Relaxed structures from a DFT study of the aqueous cleavage of the Ge-Si bond of Ge(SiH3)(OH)2-SiH3 (a cluster model of SiGe) by HCl; 3 further explicit waters, its parts already together

They can include metastable forms and fragments. Learned potentials proposed many of the starting structures.

The reactants' complex (1 Cl, 1 Ge, 15 H, 5 O and 2 Si atoms, singlet), relaxed in B3LYP-D4 in a continuum of water:
24
pbc="F F F"
O -0.23 0.897 -0.905
Ge 0.058 0.437 0.938
O 0.14 -1.371 0.885
Si 2.3 1.184 1.374
Si -1.945 1.232 2.021
Cl -2.797 -2.145 0.525
O -2.42 -0.105 -1.757
O 1.955 -2.227 -0.982
O 1.646 0.044 -2.396
H 0.533 0.597 -1.54
H -0.774 -1.753 0.792
H 3.233 0.37 0.562
H 2.392 2.617 1.011
H 2.558 0.995 2.821
H -1.635 2.585 2.547
H -3.044 1.309 1.035
H -2.263 0.314 3.136
H -1.118 0.534 -1.285
H -3.15 0.535 -1.738
H -2.638 -0.772 -1.054
H 1.273 -2.017 -0.295
H 1.624 -3.016 -1.437
H 1.85 -0.819 -1.939
H 2.451 0.579 -2.32

The products' complex (1 Cl, 1 Ge, 15 H, 5 O and 2 Si atoms, singlet), relaxed in B3LYP-D4 in a continuum of water:
24
pbc="F F F"
O 0.427 -0.558 -0.023
Ge -0.745 0.262 1.06
O 0.167 1.559 1.857
Si -2.809 0.997 0.091
Si 0.229 1.297 -2.847
Cl -1.2 -1.258 2.626
O 2.506 0.71 2.92
O -0.75 -2.387 -1.635
O 2.802 -1.295 1.091
H 1.935 -1.107 0.653
H 1.023 1.251 2.269
H -3.32 -0.131 -0.718
H -3.719 1.314 1.215
H -2.539 2.189 -0.743
H -0.997 0.478 -2.684
H 1.411 0.413 -2.978
H 0.389 2.193 -1.678
H 0.096 2.12 -4.076
H -0.005 -1.245 -0.598
H 2.373 0.34 3.806
H -1.33 -1.899 -2.242
H -1.346 -2.981 -1.152
H 2.716 -2.191 1.449
H 2.687 -0.07 2.337

An intermediate (1 Cl, 1 Ge, 15 H, 5 O and 2 Si atoms, singlet), relaxed in B3LYP-D4 in a continuum of water:
24
pbc="F F F"
O -0.822 -0.544 1.276
Ge 0.792 0.108 0.672
O -0.252 0.841 -0.991
Si 1.354 2.291 1.476
Si 2.091 -1.448 -0.603
Cl 1.863 -0.837 2.757
O -1.314 -1.074 -2.467
O -1.735 -2.604 -0.267
O -2.186 2.494 -0.173
H -0.699 -0.871 2.182
H -0.992 1.459 -0.726
H 0.657 2.493 2.769
H 2.822 2.35 1.672
H 0.939 3.345 0.515
H 3.523 -1.196 -0.314
H 1.716 -2.816 -0.171
H 1.845 -1.297 -2.059
H -1.108 -3.336 -0.17
H -0.648 -1.473 -3.048
H -0.658 0.137 -1.586
H -1.408 -1.902 0.351
H -1.471 -1.741 -1.749
H -2.463 2.225 0.717
H -1.848 3.397 -0.062

An intermediate (1 Cl, 1 Ge, 15 H, 5 O and 2 Si atoms, singlet), relaxed in B3LYP-D4 in a continuum of water:
24
pbc="F F F"
O 2.331 -0.7 -0.801
Ge 1.75 0.629 0.295
O 0.407 1.319 -0.662
Si 1.294 0.004 2.567
Si -2.227 1.202 1.356
Cl 3.341 2.15 0.17
O -1.375 -1.75 -0.13
O -0.1 0.435 -3.19
O 0.32 -1.799 -2.031
H 3.039 -1.243 -0.416
H -0.452 1.202 -0.142
H 2.607 -0.3 3.183
H 0.651 1.169 3.21
H 0.419 -1.186 2.534
H -3.67 1.366 0.904
H -2.484 0.507 2.683
H -1.998 2.607 1.887
H 0.054 0.902 -2.329
H -1.479 -0.815 0.193
H -1.018 0.631 -3.435
H 0.084 -0.98 -2.611
H -2.269 -2.029 -0.388
H -0.396 -1.817 -1.284
H 1.17 -1.505 -1.563

A reactant or product on its own (1 Cl, 1 Ge, 5 H, 2 O and 1 Si atoms, singlet), relaxed in B3LYP-D4 in a continuum of water:
10
pbc="F F F"
O 0.181 -1.831 1.249
Ge -0.119 -0.146 0.727
O -1.819 -0.023 1.275
Si 0.394 0.463 -1.538
Cl 1.066 1.139 2.098
H 1.065 -2.147 1.002
H -2.238 0.814 1.016
H 0.027 1.889 -1.686
H -0.405 -0.408 -2.429
H 1.848 0.249 -1.714
